Relaxed structures: GaAs/GaAs0.375P0.625 on GaAs0.5P0.5(001)

Each layer is strained to the substrate's lattice, and an alloy is one quasirandom cell.

Bulk GaAs0.375P0.625, strained in its (001) plane (GaAs0.375P0.625), relaxed in r2SCAN+rVV10:
{"group": "Pm", "cell": {"a": 7.839, "b": 7.839, "c": 10.979, "beta": 90.0}, "sites": [["As", "1a", 0.5015, 0, 0.9355], ["As", "1a", 0.5023, 0, 0.4396], ["As", "1a", 0.9978, 0, 0.4397], ["As", "1b", 0.5021, 0.5, 0.4395], ["As", "2c", 0.2483, 0.2521, 0.1853], ["Ga", "1a", 0.2435, 0, 0.8102], ["Ga", "1a", 0.2498, 0, 0.3127], ["Ga", "1a", 0.7504, 0, 0.3057], ["Ga", "1a", 0.756, 0, 0.8085], ["Ga", "1b", 0.2436, 0.5, 0.3171], ["Ga", "1b", 0.2497, 0.5, 0.8144], ["Ga", "1b", 0.7503, 0.5, 0.8126], ["Ga", "1b", 0.7564, 0.5, 0.31], ["Ga", "2c", 0.5007, 0.2503, 0.5702], ["Ga", "2c", 0.5059, 0.2564, 0.0614], ["Ga", "2c", 0.9945, 0.2503, 0.057], ["Ga", "2c", 0.999, 0.2562, 0.5659], ["P", "1a", 0.998, 0, 0.9354], ["P", "1b", 0.5019, 0.5, 0.9353], ["P", "1b", 0.9978, 0.5, 0.4397], ["P", "1b", 0.9982, 0.5, 0.9353], ["P", "2c", 0.248, 0.2518, 0.6897], ["P", "2c", 0.7517, 0.2518, 0.6897], ["P", "2c", 0.7522, 0.2519, 0.1852]]}

A superlattice of the two layers (35 As, 48 Ga and 13 P atoms), relaxed in r2SCAN:
96
Lattice="7.839 0 0 0 7.839 0 0 0 33.7" pbc="T T T"
Ga 3.935 3.923 0.748
Ga 7.826 3.957 0.715
Ga 3.935 7.836 0.748
Ga 7.826 7.801 0.715
As 1.952 3.927 2.15
As 1.952 7.832 2.15
As 5.889 3.927 2.178
As 5.889 7.832 2.178
Ga 1.95 1.96 3.579
Ga 5.89 1.96 3.597
Ga 1.959 5.879 3.594
Ga 5.88 5.879 3.612
As 0.005 1.96 5.031
As 3.916 1.96 5.013
As 0.005 5.879 5.035
As 3.915 5.879 5.031
Ga 0.001 0.001 6.463
Ga 3.917 0.004 6.456
Ga 0.001 3.919 6.463
Ga 3.917 3.915 6.456
As 1.961 0.001 7.892
As 5.877 0.001 7.891
As 1.961 3.918 7.892
As 5.877 3.918 7.891
Ga 1.96 1.96 9.321
Ga 5.879 1.96 9.325
Ga 1.96 5.879 9.32
Ga 5.878 5.879 9.324
As 0.003 1.96 10.754
As 3.916 1.96 10.753
As 0.003 5.879 10.756
As 3.916 5.879 10.753
Ga 0.005 0.002 12.187
Ga 3.914 0 12.184
Ga 0.005 3.918 12.187
Ga 3.914 3.919 12.184
As 1.962 0.003 13.63
As 5.877 0.003 13.604
As 1.962 3.917 13.63
As 5.877 3.917 13.604
Ga 5.87 1.96 15.036
Ga 5.88 5.879 15.025
Ga 1.969 1.96 15.073
Ga 1.959 5.879 15.06
As 3.938 1.96 16.5
As 7.821 1.96 16.472
As 3.938 5.879 16.472
As 7.821 5.879 16.471
Ga 7.792 0.001 17.901
Ga 3.969 3.934 17.921
Ga 7.792 3.919 17.901
Ga 3.969 7.824 17.921
As 1.953 3.929 19.289
P 5.889 3.928 19.294
As 1.953 7.83 19.289
P 5.889 7.831 19.294
Ga 5.883 1.96 20.62
Ga 1.96 1.96 20.693
Ga 1.917 5.879 20.728
Ga 5.92 5.879 20.654
As 3.937 1.96 22.084
As 7.823 1.96 22.082
As 3.934 5.879 22.079
P 7.822 5.879 22.066
Ga 3.925 3.923 23.509
Ga 7.831 3.972 23.456
Ga 3.925 7.836 23.509
Ga 7.831 7.786 23.456
P 1.943 3.934 24.815
P 5.894 3.935 24.814
P 1.943 7.824 24.815
P 5.894 7.824 24.814
Ga 1.909 1.96 26.134
Ga 5.927 1.96 26.115
Ga 1.956 5.879 26.178
Ga 5.882 5.879 26.16
As 3.931 1.96 27.507
P 7.824 1.96 27.503
P 3.933 5.879 27.502
P 7.826 5.879 27.503
Ga 7.798 3.922 28.834
Ga 7.798 7.837 28.834
Ga 3.964 3.973 28.884
Ga 3.964 7.786 28.884
As 1.945 3.938 30.243
P 5.897 3.936 30.236
As 1.945 7.821 30.243
P 5.897 7.823 30.236
Ga 5.883 1.96 31.548
Ga 1.961 1.96 31.633
Ga 5.936 5.879 31.604
Ga 1.9 5.879 31.693
As 3.944 1.96 33.021
As 7.819 1.96 33.021
As 3.94 5.879 33.019
P 7.815 5.879 33.042
